Relaxed structures from a DFT study of MoF5 adsorbed on Mo(111)

They can include metastable forms and reference structures, such as a clean host or a free molecule. Learned potentials proposed many of the starting structures, and made any amorphous part.

A slab (F5Mo85), relaxed in rev-vdW-DF2 with the first 42 atoms held:
90
Lattice="11.7814 0 0 -5.8907 10.203 0 0 0 25" pbc="T T F"
Mo 9.257 0.486 6
Mo 1.683 1.943 6
Mo 5.891 3.401 6
Mo -1.683 4.859 6
Mo 2.525 6.316 6
Mo 6.732 7.774 6
Mo -0.841 9.231 6
Mo 6.732 0.972 6.909
Mo -0.841 2.429 6.909
Mo 3.366 3.887 6.909
Mo 7.574 5.344 6.909
Mo 0 6.802 6.909
Mo 4.208 8.26 6.909
Mo -3.366 9.717 6.909
Mo 0 0 7.818
Mo 4.208 1.458 7.818
Mo 8.415 2.915 7.818
Mo 0.842 4.373 7.818
Mo 5.049 5.83 7.818
Mo -2.525 7.288 7.818
Mo 1.683 8.745 7.818
Mo 9.257 0.486 8.727
Mo 1.683 1.943 8.727
Mo 5.891 3.401 8.727
Mo -1.683 4.859 8.727
Mo 2.525 6.316 8.727
Mo 6.732 7.774 8.727
Mo -0.841 9.231 8.727
Mo 6.732 0.972 9.636
Mo -0.841 2.429 9.636
Mo 3.366 3.887 9.636
Mo 7.574 5.344 9.636
Mo 0 6.802 9.636
Mo 4.208 8.26 9.636
Mo -3.366 9.717 9.636
Mo 0 0 10.545
Mo 4.208 1.458 10.545
Mo 8.415 2.915 10.545
Mo 0.842 4.373 10.545
Mo 5.049 5.83 10.545
Mo -2.525 7.288 10.545
Mo 1.683 8.745 10.545
Mo -1.689 4.853 11.437
Mo 9.258 0.489 11.469
Mo 1.679 1.94 11.469
Mo 5.89 3.404 11.469
Mo 2.523 6.316 11.465
Mo 6.73 7.773 11.468
Mo -0.839 9.228 11.468
Mo 6.733 0.966 12.393
Mo -0.83 2.434 12.398
Mo 3.365 3.88 12.385
Mo 7.576 5.352 12.398
Mo -0.014 6.786 12.373
Mo 4.203 8.257 12.391
Mo -3.367 9.717 12.388
Mo 11.777 0.003 13.307
Mo 4.198 1.458 13.304
Mo 8.423 2.932 13.304
Mo 0.833 4.377 13.284
Mo 5.058 5.832 13.309
Mo -2.522 7.282 13.287
Mo 1.669 8.723 13.291
Mo 9.244 0.501 14.228
Mo 5.892 3.396 14.231
Mo -1.668 4.877 14.224
Mo 2.5 6.283 14.228
Mo -0.86 9.207 14.234
Mo 1.661 1.969 14.273
Mo 6.765 7.766 14.26
Mo 6.739 0.949 15.005
Mo 3.362 3.886 15.02
Mo 4.18 8.262 15.003
Mo -3.366 9.717 15.019
Mo -0.819 2.389 15.095
Mo 7.527 5.368 15.097
Mo 0.01 6.806 15.109
Mo 4.195 1.445 15.741
Mo 8.404 2.912 15.816
Mo 4.987 5.848 15.768
Mo 1.686 8.745 15.782
Mo 5.887 10.138 15.766
Mo 0.914 4.374 15.909
Mo -2.544 7.365 15.905
Mo -1.698 4.847 16.677
F 0.647 7.526 17.073
F 10.059 2.667 17.249
F 7.932 4.507 17.261
F 0.129 4.633 17.785
F -2.164 6.622 17.781

A slab (F5Mo85), relaxed in rev-vdW-DF2 with the first 42 atoms held:
90
Lattice="11.7814 0 0 -5.8907 10.203 0 0 0 25" pbc="T T F"
Mo 9.257 0.486 6
Mo 1.683 1.943 6
Mo 5.891 3.401 6
Mo -1.683 4.859 6
Mo 2.525 6.316 6
Mo 6.732 7.774 6
Mo -0.841 9.231 6
Mo 6.732 0.972 6.909
Mo -0.841 2.429 6.909
Mo 3.366 3.887 6.909
Mo 7.574 5.344 6.909
Mo 0 6.802 6.909
Mo 4.208 8.26 6.909
Mo -3.366 9.717 6.909
Mo 0 0 7.818
Mo 4.208 1.458 7.818
Mo 8.415 2.915 7.818
Mo 0.842 4.373 7.818
Mo 5.049 5.83 7.818
Mo -2.525 7.288 7.818
Mo 1.683 8.745 7.818
Mo 9.257 0.486 8.727
Mo 1.683 1.943 8.727
Mo 5.891 3.401 8.727
Mo -1.683 4.859 8.727
Mo 2.525 6.316 8.727
Mo 6.732 7.774 8.727
Mo -0.841 9.231 8.727
Mo 6.732 0.972 9.636
Mo -0.841 2.429 9.636
Mo 3.366 3.887 9.636
Mo 7.574 5.344 9.636
Mo 0 6.802 9.636
Mo 4.208 8.26 9.636
Mo -3.366 9.717 9.636
Mo 0 0 10.545
Mo 4.208 1.458 10.545
Mo 8.415 2.915 10.545
Mo 0.842 4.373 10.545
Mo 5.049 5.83 10.545
Mo -2.525 7.288 10.545
Mo 1.683 8.745 10.545
Mo 9.26 0.481 11.468
Mo 1.679 1.947 11.471
Mo 5.887 3.402 11.466
Mo -1.676 4.858 11.468
Mo 2.521 6.311 11.47
Mo 6.73 7.777 11.467
Mo -0.835 9.232 11.465
Mo 6.726 0.97 12.393
Mo -0.853 2.414 12.383
Mo 3.363 3.883 12.393
Mo 7.567 5.339 12.396
Mo -0.006 6.809 12.381
Mo 4.202 8.259 12.392
Mo -3.367 9.71 12.389
Mo 11.768 0.012 13.298
Mo 4.206 1.447 13.293
Mo 8.416 2.91 13.259
Mo 0.809 4.374 13.316
Mo 5.06 5.833 13.287
Mo -2.521 7.287 13.262
Mo 1.664 8.733 13.302
Mo 1.667 1.958 14.248
Mo -1.692 4.854 14.197
Mo 2.512 6.294 14.246
Mo 9.231 0.515 14.277
Mo 5.891 3.396 14.279
Mo 6.751 7.783 14.275
Mo -0.873 9.193 14.278
Mo 6.716 0.961 15.016
Mo 3.363 3.886 15.01
Mo 7.589 5.34 15.033
Mo 4.194 8.256 15.004
Mo -3.375 9.723 15.018
Mo -0.881 2.41 15.088
Mo -0.022 6.816 15.088
Mo 4.202 1.459 15.736
Mo 5.047 5.838 15.734
Mo 0.854 4.364 15.826
Mo 1.712 8.773 15.758
Mo 5.883 10.141 15.752
Mo 8.287 2.909 15.853
Mo -2.639 7.326 15.852
Mo -1.499 4.819 17.077
F -0.339 2.975 17.15
F 0.262 6.098 17.154
F 8.803 3.492 17.735
F -2.38 6.597 17.738
F -1.01 4.721 18.905

A slab (F5Mo85), relaxed in rev-vdW-DF2 with the first 42 atoms held:
90
Lattice="11.7814 0 0 -5.8907 10.203 0 0 0 25" pbc="T T F"
Mo 9.257 0.486 6
Mo 1.683 1.943 6
Mo 5.891 3.401 6
Mo -1.683 4.859 6
Mo 2.525 6.316 6
Mo 6.732 7.774 6
Mo -0.841 9.231 6
Mo 6.732 0.972 6.909
Mo -0.841 2.429 6.909
Mo 3.366 3.887 6.909
Mo 7.574 5.344 6.909
Mo 0 6.802 6.909
Mo 4.208 8.26 6.909
Mo -3.366 9.717 6.909
Mo 0 0 7.818
Mo 4.208 1.458 7.818
Mo 8.415 2.915 7.818
Mo 0.842 4.373 7.818
Mo 5.049 5.83 7.818
Mo -2.525 7.288 7.818
Mo 1.683 8.745 7.818
Mo 9.257 0.486 8.727
Mo 1.683 1.943 8.727
Mo 5.891 3.401 8.727
Mo -1.683 4.859 8.727
Mo 2.525 6.316 8.727
Mo 6.732 7.774 8.727
Mo -0.841 9.231 8.727
Mo 6.732 0.972 9.636
Mo -0.841 2.429 9.636
Mo 3.366 3.887 9.636
Mo 7.574 5.344 9.636
Mo 0 6.802 9.636
Mo 4.208 8.26 9.636
Mo -3.366 9.717 9.636
Mo 0 0 10.545
Mo 4.208 1.458 10.545
Mo 8.415 2.915 10.545
Mo 0.842 4.373 10.545
Mo 5.049 5.83 10.545
Mo -2.525 7.288 10.545
Mo 1.683 8.745 10.545
Mo 6.742 7.772 11.433
Mo 9.258 0.487 11.469
Mo 1.688 1.945 11.468
Mo 5.899 3.398 11.467
Mo -1.683 4.862 11.478
Mo 2.516 6.316 11.467
Mo -0.847 9.222 11.473
Mo 6.727 0.977 12.39
Mo -0.839 2.427 12.383
Mo 3.365 3.878 12.388
Mo 7.569 5.343 12.386
Mo 0.009 6.795 12.391
Mo 4.203 8.252 12.381
Mo -3.375 9.697 12.38
Mo 4.196 1.44 13.298
Mo 8.408 2.919 13.311
Mo 0.843 4.377 13.318
Mo 5.045 5.823 13.265
Mo -2.545 7.292 13.336
Mo 1.686 8.743 13.306
Mo -5.876 10.198 13.279
Mo 9.289 0.497 14.236
Mo 1.662 1.916 14.224
Mo -1.68 4.863 14.205
Mo 6.707 7.779 14.179
Mo -0.852 9.211 14.201
Mo 5.88 3.442 14.255
Mo 2.515 6.302 14.252
Mo 6.716 0.985 15.003
Mo -0.833 2.421 15.015
Mo 3.373 3.855 15.018
Mo 4.188 8.272 15.029
Mo 7.562 5.303 15.104
Mo 0.017 6.805 15.077
Mo -3.346 9.728 15.136
Mo 4.237 1.462 15.792
Mo 8.435 2.848 15.773
Mo 0.86 4.297 15.761
Mo 1.731 8.8 15.757
Mo 4.964 5.817 15.886
Mo -2.607 7.287 15.899
Mo 5.834 10.156 15.938
Mo 6.67 7.759 16.632
F -0.896 6.935 17.034
F 3.196 0.249 17.094
F 8.136 5.892 17.229
F 5.415 6.434 17.796
F 6.143 9.438 17.857

A slab (F5Mo85), relaxed in rev-vdW-DF2 with the first 42 atoms held:
90
Lattice="11.7814 0 0 -5.8907 10.203 0 0 0 25" pbc="T T F"
Mo 9.257 0.486 6
Mo 1.683 1.943 6
Mo 5.891 3.401 6
Mo -1.683 4.859 6
Mo 2.525 6.316 6
Mo 6.732 7.774 6
Mo -0.841 9.231 6
Mo 6.732 0.972 6.909
Mo -0.841 2.429 6.909
Mo 3.366 3.887 6.909
Mo 7.574 5.344 6.909
Mo 0 6.802 6.909
Mo 4.208 8.26 6.909
Mo -3.366 9.717 6.909
Mo 0 0 7.818
Mo 4.208 1.458 7.818
Mo 8.415 2.915 7.818
Mo 0.842 4.373 7.818
Mo 5.049 5.83 7.818
Mo -2.525 7.288 7.818
Mo 1.683 8.745 7.818
Mo 9.257 0.486 8.727
Mo 1.683 1.943 8.727
Mo 5.891 3.401 8.727
Mo -1.683 4.859 8.727
Mo 2.525 6.316 8.727
Mo 6.732 7.774 8.727
Mo -0.841 9.231 8.727
Mo 6.732 0.972 9.636
Mo -0.841 2.429 9.636
Mo 3.366 3.887 9.636
Mo 7.574 5.344 9.636
Mo 0 6.802 9.636
Mo 4.208 8.26 9.636
Mo -3.366 9.717 9.636
Mo 0 0 10.545
Mo 4.208 1.458 10.545
Mo 8.415 2.915 10.545
Mo 0.842 4.373 10.545
Mo 5.049 5.83 10.545
Mo -2.525 7.288 10.545
Mo 1.683 8.745 10.545
Mo 9.261 0.483 11.467
Mo 1.68 1.946 11.473
Mo 5.886 3.406 11.465
Mo -1.679 4.863 11.468
Mo 2.522 6.31 11.466
Mo 6.736 7.776 11.47
Mo -0.837 9.23 11.465
Mo 6.73 0.971 12.381
Mo -0.851 2.415 12.391
Mo 3.36 3.887 12.394
Mo 7.567 5.338 12.407
Mo 0.012 6.793 12.392
Mo 4.206 8.258 12.39
Mo -3.368 9.709 12.393
Mo 11.77 0.011 13.299
Mo 4.203 1.458 13.295
Mo 8.408 2.911 13.256
Mo 0.819 4.368 13.316
Mo 5.056 5.835 13.294
Mo -2.513 7.277 13.302
Mo 1.674 8.73 13.296
Mo -1.706 4.844 14.217
Mo -0.853 9.228 14.24
Mo 9.239 0.515 14.268
Mo 1.668 1.953 14.258
Mo 5.89 3.395 14.264
Mo 2.516 6.307 14.269
Mo 6.738 7.78 14.262
Mo 6.717 0.965 15.007
Mo 3.368 3.889 15.02
Mo 4.203 8.263 15.012
Mo -3.363 9.709 15.015
Mo -0.903 2.414 15.082
Mo 7.57 5.318 15.058
Mo 0.033 6.806 15.086
Mo 4.199 1.455 15.738
Mo 5.026 5.838 15.748
Mo 0.864 4.351 15.812
Mo -2.532 7.313 15.813
Mo 1.726 8.776 15.757
Mo 5.883 10.147 15.752
Mo 8.312 2.858 15.871
Mo -1.717 4.77 17.028
F -0.805 6.837 17.119
F -0.287 3.123 17.164
F -3.218 6.144 17.49
F 8.909 3.212 17.788
F -1.182 4.944 18.843

A slab (F5Mo85), relaxed in rev-vdW-DF2 with the first 42 atoms held:
90
Lattice="11.7814 0 0 -5.8907 10.203 0 0 0 25" pbc="T T F"
Mo 9.257 0.486 6
Mo 1.683 1.943 6
Mo 5.891 3.401 6
Mo -1.683 4.859 6
Mo 2.525 6.316 6
Mo 6.732 7.774 6
Mo -0.841 9.231 6
Mo 6.732 0.972 6.909
Mo -0.841 2.429 6.909
Mo 3.366 3.887 6.909
Mo 7.574 5.344 6.909
Mo 0 6.802 6.909
Mo 4.208 8.26 6.909
Mo -3.366 9.717 6.909
Mo 0 0 7.818
Mo 4.208 1.458 7.818
Mo 8.415 2.915 7.818
Mo 0.842 4.373 7.818
Mo 5.049 5.83 7.818
Mo -2.525 7.288 7.818
Mo 1.683 8.745 7.818
Mo 9.257 0.486 8.727
Mo 1.683 1.943 8.727
Mo 5.891 3.401 8.727
Mo -1.683 4.859 8.727
Mo 2.525 6.316 8.727
Mo 6.732 7.774 8.727
Mo -0.841 9.231 8.727
Mo 6.732 0.972 9.636
Mo -0.841 2.429 9.636
Mo 3.366 3.887 9.636
Mo 7.574 5.344 9.636
Mo 0 6.802 9.636
Mo 4.208 8.26 9.636
Mo -3.366 9.717 9.636
Mo 0 0 10.545
Mo 4.208 1.458 10.545
Mo 8.415 2.915 10.545
Mo 0.842 4.373 10.545
Mo 5.049 5.83 10.545
Mo -2.525 7.288 10.545
Mo 1.683 8.745 10.545
Mo 9.253 0.491 11.468
Mo 1.679 1.944 11.466
Mo 5.893 3.404 11.471
Mo -1.684 4.851 11.467
Mo 2.524 6.311 11.469
Mo 6.728 7.774 11.465
Mo -0.833 9.231 11.466
Mo 6.736 0.971 12.395
Mo -0.851 2.415 12.393
Mo 3.363 3.885 12.393
Mo 7.567 5.354 12.391
Mo 0 6.802 12.406
Mo 4.208 8.255 12.389
Mo -3.365 9.711 12.382
Mo 11.768 0.007 13.298
Mo 4.206 1.454 13.294
Mo 8.417 2.929 13.315
Mo 0.821 4.362 13.301
Mo 5.061 5.829 13.298
Mo -2.527 7.288 13.258
Mo 1.678 8.733 13.292
Mo 1.681 1.943 14.245
Mo -1.685 4.873 14.217
Mo 9.248 0.491 14.273
Mo 5.901 3.402 14.255
Mo 2.525 6.3 14.258
Mo 6.761 7.767 14.267
Mo -0.858 9.224 14.262
Mo 6.726 0.959 15.019
Mo 3.351 3.881 15.014
Mo 4.207 8.25 15.012
Mo -3.367 9.722 15.011
Mo -0.86 2.389 15.09
Mo 7.586 5.396 15.082
Mo -0.023 6.806 15.055
Mo 4.2 1.456 15.737
Mo 1.692 8.751 15.746
Mo 8.374 2.898 15.811
Mo 0.86 4.354 15.818
Mo 4.996 5.851 15.753
Mo 5.884 10.139 15.758
Mo -2.532 7.385 15.869
Mo -1.738 4.921 17.032
F -0.408 3.094 17.123
F 7.897 4.507 17.164
F 0.198 5.523 17.505
F -2.516 6.698 17.79
F -1.868 4.365 18.845
